Relaxed surfaces of PdO2 (Pnnm)

Miller indices refer to the conventional cell with roughly a = 4.5 Å, b = 4.5 Å, c = 3.1 Å. A slab's termination, or an adsorbate's site, needn't be the most stable one. Unless it was free, the lattice is the bulk crystal's, which may come from another functional.

A (011) slab (20 O and 10 Pd atoms), relaxed in r2SCAN+rVV10:
30
Lattice="4.4757 0 0 0 5.4517 0 0 0 25.7597" pbc="T T F"
O 2.996 2.636 7.029
O 3.718 5.362 7.029
Pd 2.341 0.999 7.802
Pd 4.373 3.725 7.802
O 0.668 1.958 8.44
O 1.57 4.684 8.44
O 2.859 1.022 9.708
O 3.855 3.747 9.708
Pd 0.01 1.958 10.324
Pd 2.227 4.683 10.324
O 0.616 0.182 10.986
O 1.622 2.907 10.986
O 3.86 1.989 12.227
O 2.854 4.715 12.227
Pd 0 0.211 12.88
Pd 2.238 2.937 12.88
O 1.622 1.16 13.532
O 0.616 3.886 13.532
O 3.86 0.241 14.774
O 2.854 2.967 14.774
Pd 2.248 1.191 15.436
Pd 4.465 3.917 15.436
O 0.621 2.127 16.052
O 1.617 4.853 16.052
O 2.906 1.191 17.32
O 3.808 3.917 17.32
Pd 0.103 2.149 17.957
Pd 2.135 4.875 17.957
O 0.758 0.513 18.731
O 1.48 3.239 18.731

A (210) slab (48 O and 24 Pd atoms), relaxed in r2SCAN+rVV10:
72
Lattice="3.0859 0 0 0 20.0822 0 0 0 26.2995" pbc="T T F"
O 1.543 1.281 7.274
Pd 1.543 19.394 7.509
O 1.543 10.886 7.734
Pd 0 2.364 7.997
O 0 15.596 7.982
O 1.543 3.613 8.094
Pd 0 12.017 8.142
O 1.543 13.279 8.118
O 0 18.306 8.065
O 0 6.108 8.267
O 0 7.461 8.335
Pd 1.543 15.024 9.071
Pd 1.543 5.189 9.3
O 0 1.418 9.81
O 1.543 16.771 10.011
Pd 0 18.024 10.046
O 1.543 9.22 10.149
O 0 11.648 10.067
O 0 14.307 10.126
O 1.543 19.313 10.086
O 0 4.285 10.24
Pd 0 7.939 10.31
O 1.543 6.72 10.484
Pd 1.543 1.001 11.037
Pd 1.543 10.967 11.133
O 1.543 2.715 12.02
O 1.543 12.735 12.045
O 0 17.769 11.999
O 0 0.346 12.121
Pd 0 13.992 12.085
O 1.543 15.251 12.094
Pd 0 3.963 12.221
O 0 10.331 12.221
O 0 7.82 12.32
O 1.543 5.204 12.408
Pd 1.543 17.016 13.002
Pd 1.543 7.023 13.298
O 1.543 18.835 13.892
O 0 16.22 13.979
O 0 13.708 14.079
Pd 0 20.076 14.079
O 0 3.611 14.179
O 1.543 8.788 14.206
Pd 0 10.047 14.215
O 1.543 1.242 14.279
O 0 6.27 14.301
O 1.543 11.305 14.254
Pd 1.543 13.073 15.167
Pd 1.543 2.956 15.262
O 1.543 17.319 15.816
Pd 0 16.1 15.99
O 0 19.754 16.06
O 1.543 4.727 16.213
O 0 9.732 16.173
O 0 12.392 16.233
O 1.543 14.819 16.15
Pd 0 6.015 16.253
O 1.543 7.268 16.289
O 0 2.539 16.489
Pd 1.543 18.85 17
Pd 1.543 9.016 17.228
O 0 16.579 17.964
O 0 17.932 18.032
O 1.543 0.344 18.206
O 0 5.733 18.235
O 1.543 10.76 18.182
Pd 0 12.023 18.157
Pd 0 1.594 18.303
O 0 8.444 18.318
O 1.543 13.154 18.566
Pd 1.543 4.645 18.79
O 1.543 2.676 19.026

A (210) slab (48 O and 24 Pd atoms), relaxed in r2SCAN+rVV10:
72
Lattice="3.0859 0 0 0 20.0822 0 0 0 26.2995" pbc="T T F"
O 1.543 1.328 7.234
Pd 1.543 19.474 7.584
O 1.543 10.866 7.723
Pd 0 2.397 7.977
O 0 15.569 7.975
O 1.543 3.645 8.085
Pd 0 11.994 8.139
O 1.543 13.258 8.115
O 0 18.316 8.068
O 0 6.123 8.273
O 0 7.476 8.342
Pd 1.543 15.005 9.063
Pd 1.543 5.203 9.304
O 0 1.424 9.803
O 1.543 16.76 9.996
Pd 0 18.012 10.039
O 0 11.64 10.067
O 0 14.302 10.125
O 1.543 19.307 10.083
O 0 4.294 10.24
O 1.543 9.228 10.151
Pd 0 7.948 10.316
O 1.543 6.73 10.493
Pd 1.543 1.003 11.032
Pd 1.543 10.969 11.138
O 1.543 2.716 12.017
O 1.543 12.735 12.048
O 0 17.761 11.994
O 0 0.347 12.118
Pd 0 13.992 12.084
O 1.543 15.251 12.089
Pd 0 3.964 12.222
O 0 10.334 12.224
O 0 7.824 12.325
O 1.543 5.206 12.412
Pd 1.543 17.013 12.999
Pd 1.543 7.026 13.301
O 1.543 18.833 13.887
O 0 16.215 13.975
O 0 13.705 14.075
Pd 0 20.075 14.077
O 0 3.61 14.181
O 1.543 8.789 14.21
Pd 0 10.047 14.216
O 1.543 1.241 14.282
O 0 6.278 14.306
O 1.543 11.304 14.252
Pd 1.543 13.07 15.162
Pd 1.543 2.954 15.267
O 1.543 17.31 15.807
Pd 0 16.092 15.984
O 1.543 14.812 16.149
O 0 19.745 16.059
O 1.543 4.733 16.216
O 0 9.738 16.174
O 0 12.399 16.233
Pd 0 6.027 16.261
O 1.543 7.279 16.304
O 0 2.533 16.496
Pd 1.543 18.837 16.995
Pd 1.543 9.034 17.236
O 0 16.564 17.958
O 0 17.916 18.026
O 1.543 0.312 18.214
O 0 5.723 18.231
O 1.543 10.782 18.185
Pd 0 12.045 18.161
Pd 0 1.56 18.322
O 0 8.47 18.325
O 1.543 13.173 18.577
Pd 1.543 4.565 18.716
O 1.543 2.629 19.065

A (111) slab (40 O and 20 Pd atoms), relaxed in r2SCAN+rVV10:
60
Lattice="5.4365 0 0 -1.9332 10.3252 0 0 0 25.3382" pbc="T T F"
O 0.676 2.171 7.813
Pd 5.043 0.572 7.906
O 3.463 1.829 7.942
O -0.852 7.185 7.943
O 1.828 6.828 8.142
O -0.424 10.048 8.125
Pd 4.615 3.488 8.311
O 3.242 4.758 8.277
Pd 0.609 8.302 8.372
O 0.613 4.722 8.54
O 2.289 9.334 8.553
Pd 1.941 1.369 9.184
Pd 3.414 6.441 9.267
O -0.475 3.005 10.193
O 2.246 3.106 10.157
O 1.116 8.164 10.293
O 3.835 8.159 10.267
Pd 0.817 4.509 10.455
Pd 2.506 9.585 10.513
O 3.15 0.748 10.64
O -0.572 5.927 10.628
O 0.496 0.613 10.665
O 2.175 5.879 10.723
Pd 3.547 2.508 11.516
Pd -0.232 7.646 11.588
O 1.187 4.292 12.407
O 3.907 4.271 12.4
O 0.165 9.409 12.454
O 2.866 9.5 12.472
Pd 0.785 0.544 12.669
Pd 2.537 5.707 12.669
O 2.208 1.914 12.867
O 4.908 2.005 12.884
O 1.166 7.143 12.938
O 3.886 7.122 12.932
Pd -0.131 3.768 13.75
Pd 1.526 8.906 13.822
O 2.899 5.535 14.615
O 3.856 0.341 14.699
O 1.074 0.475 14.673
O 0.209 5.486 14.71
Pd 2.567 1.829 14.825
Pd -1.18 6.904 14.883
O 3.957 3.25 15.045
O 1.239 3.254 15.071
O 0.112 8.409 15.145
O 2.828 8.308 15.181
Pd 1.659 4.972 16.071
Pd 3.133 10.045 16.154
O 2.785 2.08 16.785
O -0.976 6.692 16.798
Pd 4.464 3.111 16.967
Pd 0.459 7.926 17.027
O 1.831 6.656 17.061
O 0.061 1.366 17.214
O 3.246 4.586 17.197
Pd 1.964 0.517 17.432
O 0.489 4.229 17.395
O 1.61 9.585 17.396
O -1.039 9.243 17.526

A (221) slab (64 O and 32 Pd atoms), relaxed in r2SCAN+rVV10:
96
Lattice="6.3427 0 0 -0.0261 13.8778 0 0 0 25.5629" pbc="T T F"
O 1.549 11.935 7.359
O 0.029 3.63 7.523
O 3.736 10.422 7.513
O 4.3 5.395 7.588
O 5.423 12.496 7.759
O 1.766 5.608 7.867
Pd 3.449 12.292 7.9
Pd 0.794 13.645 7.873
Pd 6.197 5.528 7.972
O 2.708 0.373 8.156
O 6.016 7.419 8.247
Pd 3.033 4.311 8.55
Pd 0.167 10.996 8.491
O 6.128 0.979 8.88
O 4.221 2.72 8.877
O 3.415 7.758 8.871
O 1.298 9.452 8.868
Pd 6.189 2.866 9.295
Pd 3.274 9.665 9.259
O 1.81 2.937 9.43
O 5.208 9.868 9.575
O 2.817 11.614 9.634
O 5.861 4.77 9.716
Pd 3.038 1.431 9.868
Pd 0.026 8.311 9.919
O 3.429 5.075 10.29
O 1.223 6.78 10.337
O 0.281 12.027 10.277
O 4.269 13.785 10.31
Pd 6.235 0.108 10.688
Pd 3.17 7.018 10.653
O 1.873 0.228 10.925
O 5.12 7.189 10.974
O 5.889 2.007 11.102
O 2.806 8.904 11.052
Pd 3.102 12.583 11.347
Pd 6.312 5.661 11.404
O 3.397 2.341 11.654
O 0.323 9.274 11.693
O 1.152 4.103 11.763
O 4.356 11.062 11.755
Pd 3.099 4.254 12.078
Pd 6.32 11.201 12.076
O 5.065 4.429 12.384
O 2.793 6.187 12.443
O 1.93 11.348 12.379
O 5.988 13.117 12.475
Pd 6.285 2.906 12.8
Pd 3.164 9.83 12.763
O 0.313 6.55 13.12
O 3.435 13.497 13.088
O 1.176 1.388 13.184
O 4.383 8.308 13.179
Pd 3.128 1.536 13.487
Pd 0.007 8.482 13.485
O 5.093 1.674 13.808
O 1.955 8.634 13.8
O 2.783 3.462 13.87
O 6.051 10.395 13.909
Pd 0.004 0.154 14.216
Pd 3.137 7.075 14.159
O 0.3 3.832 14.51
O 3.56 10.729 14.46
O 4.328 5.548 14.589
O 1.233 12.509 14.638
Pd 6.279 5.718 14.91
Pd 3.214 12.628 14.875
O 1.883 5.956 15.226
O 2.825 0.71 15.285
O 6.02 7.661 15.273
O 5.154 12.829 15.253
Pd 3.08 4.425 15.644
Pd 0.068 11.306 15.695
O 3.588 7.967 15.847
O 0.289 1.122 15.929
O 4.24 2.869 15.988
O 1.296 9.8 16.133
Pd 6.174 3.071 16.304
Pd 3.26 9.87 16.268
O 1.808 3.284 16.695
O 6.034 4.979 16.692
O 5.227 10.017 16.686
O 3.321 11.757 16.682
Pd 0.073 8.425 17.013
Pd 2.94 1.741 17.072
O 3.433 5.317 17.316
O 0.398 12.364 17.407
Pd 3.252 7.208 17.591
Pd 5.999 0.444 17.663
O 1.34 7.128 17.696
Pd 2.286 12.969 17.69
O 4.026 0.24 17.804
O 5.713 2.314 18.05
O 5.148 7.341 17.975
O 3.077 9.106 18.04
O 1.557 0.801 18.204

A (101) slab (20 O and 10 Pd atoms), relaxed in r2SCAN+rVV10:
30
Lattice="4.4942 0 0 0 5.4365 0 0 0 26.2794" pbc="T T F"
O 3.53 0.242 7.178
O 3.212 2.96 7.178
Pd 4.377 1.701 8.059
Pd 2.365 4.42 8.059
O 1.288 0.503 8.862
O 0.959 3.222 8.862
O 3.355 2.146 9.709
O 3.387 4.864 9.709
Pd 2.238 0.787 10.592
Pd 0.009 3.505 10.592
O 1.151 2.173 11.509
O 1.096 4.891 11.509
O 3.331 1.144 12.226
O 3.41 3.862 12.226
Pd 2.247 2.537 13.14
Pd 0 5.255 13.14
O 1.084 1.211 14.054
O 1.163 3.929 14.054
O 3.398 0.183 14.771
O 3.344 2.901 14.771
Pd 4.485 1.568 15.688
Pd 2.256 4.287 15.688
O 1.108 0.209 16.57
O 1.14 2.928 16.57
O 3.535 1.852 17.418
O 3.206 4.57 17.418
Pd 2.129 0.654 18.221
Pd 0.118 3.372 18.221
O 1.283 2.114 19.102
O 0.964 4.832 19.102

A (210) slab (24 O and 12 Pd atoms), relaxed in r2SCAN+rVV10 with the first 12 atoms held:
36
Lattice="3.0859 0 0 0 10.0411 0 0 0 25.3643" pbc="T T F"
O 1.543 2.733 11.147
Pd 0 3.99 11.213
O 0 7.703 11.172
O 0 0.277 11.254
O 1.543 5.247 11.279
Pd 1.543 6.999 12.215
O 1.543 8.751 13.15
O 0 3.68 13.175
Pd 0 10.008 13.216
O 1.543 1.224 13.283
O 0 6.295 13.257
Pd 1.543 2.976 14.218
O 1.543 1.052 6.785
Pd 0 2.173 7.209
O 1.543 3.464 7.158
O 0 6.056 7.174
O 0 7.409 7.201
Pd 1.543 5.151 8.231
O 0 1.672 9.128
O 1.543 9.265 9.099
O 0 4.306 9.216
Pd 0 7.956 9.18
O 1.543 6.741 9.331
Pd 1.543 0.952 10.173
O 1.543 4.737 15.185
Pd 0 6.018 15.199
O 1.543 7.258 15.205
O 0 9.731 15.175
O 0 2.557 15.442
Pd 1.543 8.944 16.196
O 1.543 0.548 17.249
O 0 5.819 17.181
Pd 0 1.765 17.336
O 0 8.34 17.271
Pd 1.543 4.763 17.791
O 1.543 2.831 18.078

A (212) slab (36 O and 18 Pd atoms), relaxed in r2SCAN+rVV10 with the first 23 atoms held:
54
Lattice="5.4365 0 0 1.7516 9.3406 0 0 0 25.2661" pbc="T T F"
O 2.299 4.438 10.792
O 5.017 4.492 10.807
Pd 3.685 7.959 10.832
O 0.601 2.084 10.857
O 3.319 2.139 10.873
Pd 4.651 0.78 11.444
O 2.299 8.763 12.014
O 5.017 8.817 12.03
Pd 1.933 2.943 12.055
O 6.037 6.409 12.08
O 3.319 6.463 12.095
Pd 4.651 5.105 12.666
O 5.984 3.747 13.237
O 1.567 1.448 13.318
O 4.286 1.393 13.302
O 3.265 3.801 13.252
Pd 1.933 7.268 13.277
Pd 2.9 0.089 13.888
Pd 5.618 2.252 14.499
O 4.286 5.718 14.525
O 1.567 5.772 14.54
O 3.265 8.126 14.474
O 5.984 8.072 14.459
O 4.405 7.671 7.12
O 0.503 0.216 7.189
O 1.805 8.299 7.332
Pd 3.057 6.557 7.819
Pd 5.882 3.995 8.026
O 3.979 4.809 8.006
O 1.311 5.658 8.22
O 4.775 2.414 8.329
O 2.046 2.777 8.303
Pd 5.505 8.611 8.361
Pd 0.848 1.262 8.976
O 2.305 0.062 9.518
Pd 3.547 3.527 9.501
O 5.073 7.122 9.647
O 4.988 0.035 9.686
O 2.406 7.139 9.651
Pd 6.457 5.836 10.225
Pd 2.927 4.46 15.088
O 1.612 3.044 15.629
O 4.336 3.187 15.719
Pd 5.575 6.598 15.802
O 2.753 0.302 15.863
O 5.427 0.957 16.04
Pd 2.812 8.61 16.3
O 4.001 7.185 16.847
Pd 3.706 1.665 16.87
O 2.75 5.083 16.928
O 6.787 7.589 16.939
O 5.45 5.188 17.145
Pd 1.3 3.877 17.395
O 2.498 2.495 18.015

A (010) slab (16 O and 8 Pd atoms), relaxed in r2SCAN+rVV10:
24
Lattice="3.0859 0 0 0 4.4757 0 0 0 32.2003" pbc="T T F"
O 1.543 0.444 7.173
Pd 0 4.474 8.277
O 0 1.707 9.288
O 1.543 3.896 9.389
Pd 1.543 2.264 10.475
O 1.543 0.635 11.637
O 0 2.857 11.582
Pd 0 0.002 12.728
O 1.543 3.856 13.823
O 0 1.62 13.88
Pd 1.543 2.239 14.976
O 1.543 0.62 16.129
O 0 2.858 16.071
Pd 0 0.001 17.225
O 1.543 3.857 18.321
O 0 1.618 18.377
Pd 1.543 2.24 19.472
O 1.543 0.619 20.619
O 0 2.872 20.563
Pd 0 0.026 21.725
O 0 1.658 22.812
O 1.543 3.945 22.912
Pd 1.543 2.236 23.924
O 0 2.682 25.027

A (120) slab (24 O and 12 Pd atoms), relaxed in r2SCAN+rVV10 with the first 14 atoms held:
36
Lattice="3.0859 0 0 0 10.0163 0 0 0 27.2829" pbc="T T F"
O 0 2.913 11.605
Pd 0 5.983 11.857
O 0 9.054 12.11
O 1.543 4.938 12.558
Pd 1.543 2.975 12.861
O 1.543 1.012 13.165
O 0 6.913 13.613
Pd 0 9.983 13.865
O 0 3.037 14.118
O 1.543 8.938 14.566
Pd 1.543 6.975 14.87
O 1.543 5.012 15.173
O 0 0.896 15.621
Pd 0 3.967 15.874
O 1.543 8.98 7.304
O 0 4.627 7.636
Pd 0 7.947 7.935
O 1.543 6.766 8.256
Pd 1.543 4.892 8.83
O 1.543 2.905 9.056
O 0 8.993 9.59
Pd 0 1.961 9.86
O 0 5.054 10.091
O 1.543 0.934 10.568
Pd 1.543 9.002 10.868
O 1.543 7.027 11.108
O 0 7.312 16.071
O 1.543 2.967 16.662
Pd 1.543 0.985 16.904
O 0 5.033 17.513
O 1.543 9.16 17.699
Pd 0 7.937 17.943
O 0 1.273 18.099
O 1.543 6.917 18.73
Pd 1.543 4.943 18.775
O 0 4.767 19.95

A (122) slab (72 O and 36 Pd atoms), relaxed in r2SCAN+rVV10:
108
Lattice="9.4685 0 0 2.0115 10.7162 0 0 0 25.2916" pbc="T T F"
O 7.528 6.933 7.238
O 7.026 1.426 7.395
O 7.605 9.752 7.442
O 6.354 4.439 7.501
Pd 8.774 0.48 7.756
O 9.538 2.247 7.783
Pd 7.834 3.305 7.86
Pd 8.743 8.255 7.863
O 10.18 6.994 7.984
O 9.014 4.769 8.291
O 10.193 9.512 8.335
O 1.219 0.013 8.405
Pd 5.433 0.695 8.378
Pd 6.241 6.148 8.385
O 3.439 7.778 8.406
O 2.592 2.41 8.456
O 2.274 5.177 8.58
Pd 3.589 3.891 9.025
Pd 4.489 9.265 8.985
O 5.187 2.574 9.155
O 6.076 8.006 9.189
O 3.752 0.098 9.382
Pd 1.106 1.722 9.456
O 4.728 5.472 9.451
Pd 2.032 6.921 9.451
O 7.843 3.017 9.809
O 8.75 8.334 9.858
O 6.349 0.509 10.083
O 7.288 5.915 10.068
Pd 8.857 4.701 10.224
Pd 9.865 9.936 10.258
O 0.988 3.509 10.36
O 1.94 8.739 10.377
O 9.034 0.809 10.634
O 9.99 6.243 10.646
Pd 6.265 2.373 10.814
Pd 7.187 7.747 10.84
O 3.61 3.813 10.988
O 4.546 9.224 10.961
O 2.109 1.371 11.165
O 3.125 6.717 11.152
Pd 3.622 0.124 11.389
Pd 4.638 5.467 11.414
O 6.18 4.2 11.607
O 7.15 9.572 11.623
O 4.737 1.691 11.895
O 5.668 7.086 11.891
Pd 2.033 3.181 12.003
Pd 3.013 8.523 12.005
O 8.781 4.654 12.234
O 9.761 10.024 12.247
O 7.336 2.15 12.484
O 8.303 7.49 12.486
Pd 8.861 0.895 12.646
Pd 9.867 6.253 12.646
O 1.963 5.016 12.806
O 2.929 10.356 12.808
O 0.505 2.483 13.045
O 1.485 7.852 13.058
Pd 7.253 3.983 13.287
Pd 8.233 9.325 13.288
O 3.518 0.099 13.397
O 4.598 5.421 13.4
O 3.116 2.934 13.668
O 4.086 8.307 13.685
Pd 4.633 1.666 13.903
Pd 5.628 7.04 13.877
O 6.145 0.419 14.127
O 7.14 5.789 14.139
O 5.719 3.282 14.331
O 6.656 8.693 14.304
Pd 3.079 4.759 14.452
Pd 4.001 10.133 14.478
O 9.744 6.263 14.645
O 8.689 0.981 14.658
O 8.326 3.768 14.914
O 9.278 8.997 14.932
Pd 9.869 2.57 15.034
Pd 10.877 7.805 15.068
O 1.905 1.281 15.209
O 2.978 6.591 15.224
O 1.515 4.172 15.434
O 2.422 9.49 15.483
Pd 7.149 0.068 15.836
Pd 8.234 5.585 15.841
O 5.537 7.034 15.841
O 4.503 1.692 15.91
O 4.19 4.5 16.102
O 5.079 9.932 16.137
Pd 5.777 3.241 16.306
Pd 6.677 8.615 16.266
O 7.992 7.329 16.712
O 7.674 10.097 16.836
Pd 2.821 1.095 16.914
O 7.036 1.778 16.887
O 6.827 4.728 16.886
Pd 4.025 6.359 16.907
O 9.541 2.994 16.957
O 10.72 7.737 17.001
O 9.554 5.512 17.308
Pd 1.522 4.252 17.429
Pd 2.431 9.201 17.431
Pd 8.949 1.31 17.536
O 10.196 10.259 17.508
O 2.661 2.754 17.849
O 3.912 8.067 17.79
O 1.228 0.364 17.897
O 2.738 5.574 18.053
